Relaxed structures: Fm-3m Mg2Ge(111) on Pnma Sb2S3(100)

5 cells of Mg2Ge(111) on 2 of Sb2S3(100), with [1-21] along [010]; the film is strained by +0.1% and −1.2% in the plane and +0.4% along its normal. The learned potential PET-MAD placed the film on the substrate, for up to three pairs of terminations. DFT then relaxed up to 6 Å on each side of the interface, with the rest of the substrate held and the rest of the film rigid, and the same atoms of each slab alone.

The strained slab of Fm-3m Mg2Ge(111) alone (35 Ge and 70 Mg atoms), relaxed in r2SCAN+rVV10:
105
Lattice="-7.6777 0 0 -3.8389 -11.2201 0 0 0 38.4" pbc="T T F"
Mg -7.762 -10.719 7.409
Mg -3.923 -8.475 7.409
Mg -7.762 -6.231 7.409
Mg -3.923 -3.987 7.409
Mg -7.762 -1.743 7.409
Ge -10.324 -10.719 8.108
Ge -6.486 -8.475 8.108
Ge -2.647 -6.231 8.108
Ge -6.486 -3.987 8.108
Ge -2.647 -1.743 8.108
Mg -5.206 -10.718 9.106
Mg -9.045 -8.474 9.106
Mg -5.206 -6.23 9.106
Mg -1.367 -3.986 9.106
Mg -5.206 -1.742 9.106
Mg -10.315 -10.718 10.913
Mg -6.476 -8.474 10.913
Mg -2.637 -6.23 10.913
Mg -6.476 -3.986 10.913
Mg -2.637 -1.742 10.913
Ge -5.2 -10.717 11.85
Ge -9.039 -8.473 11.85
Ge -5.2 -6.229 11.85
Ge -9.039 -3.985 11.85
Ge -5.2 -1.741 11.85
Mg -7.763 -10.717 12.768
Mg -3.924 -8.473 12.768
Mg -7.763 -6.229 12.768
Mg -3.924 -3.985 12.768
Mg -7.763 -1.74 12.768
Mg -5.197 -10.716 14.602
Mg -9.036 -8.472 14.602
Mg -5.197 -6.228 14.602
Mg -9.036 -3.984 14.602
Mg -5.197 -1.74 14.602
Ge -7.759 -10.716 15.524
Ge -3.92 -8.473 15.524
Ge -7.759 -6.229 15.524
Ge -3.92 -3.984 15.524
Ge -7.759 -1.74 15.524
Mg -10.322 -10.717 16.445
Mg -6.483 -8.473 16.445
Mg -2.644 -6.229 16.445
Mg -6.483 -3.985 16.445
Mg -2.644 -1.74 16.445
Mg -7.756 -10.716 18.279
Mg -3.917 -8.472 18.279
Mg -7.756 -6.228 18.279
Mg -3.917 -3.984 18.279
Mg -7.756 -1.74 18.279
Ge -10.318 -10.716 19.201
Ge -6.479 -8.473 19.201
Ge -2.64 -6.229 19.201
Ge -6.479 -3.984 19.201
Ge -2.64 -1.74 19.201
Mg -5.203 -10.717 20.122
Mg -9.042 -8.473 20.122
Mg -5.203 -6.229 20.122
Mg -1.365 -3.985 20.122
Mg -5.203 -1.74 20.122
Mg -10.315 -10.716 21.955
Mg -6.477 -8.472 21.955
Mg -2.638 -6.228 21.955
Mg -6.477 -3.984 21.955
Mg -2.638 -1.74 21.955
Ge -5.2 -10.716 22.877
Ge -9.039 -8.473 22.877
Ge -5.2 -6.229 22.877
Ge -9.039 -3.984 22.877
Ge -5.2 -1.74 22.877
Mg -7.763 -10.717 23.798
Mg -3.924 -8.473 23.798
Mg -7.763 -6.229 23.798
Mg -3.924 -3.985 23.798
Mg -7.763 -1.74 23.798
Mg -5.197 -10.716 25.632
Mg -9.036 -8.472 25.632
Mg -5.197 -6.228 25.632
Mg -9.036 -3.984 25.632
Mg -5.197 -1.74 25.632
Ge -7.759 -10.717 26.535
Ge -3.92 -8.473 26.535
Ge -7.759 -6.229 26.535
Ge -3.92 -3.985 26.535
Ge -7.759 -1.741 26.535
Mg -10.32 -10.717 27.48
Mg -6.481 -8.473 27.48
Mg -2.642 -6.229 27.48
Mg -6.481 -3.985 27.48
Mg -2.642 -1.741 27.48
Mg -7.751 -10.717 29.279
Mg -3.913 -8.473 29.279
Mg -7.751 -6.229 29.279
Mg -3.913 -3.985 29.279
Mg -7.751 -1.741 29.279
Ge -10.311 -10.719 30.281
Ge -6.473 -8.475 30.281
Ge -2.634 -6.231 30.281
Ge -6.473 -3.987 30.281
Ge -2.634 -1.743 30.281
Mg -5.195 -10.717 30.996
Mg -9.034 -8.473 30.996
Mg -5.195 -6.229 30.996
Mg -9.034 -3.985 30.996
Mg -5.195 -1.741 30.996
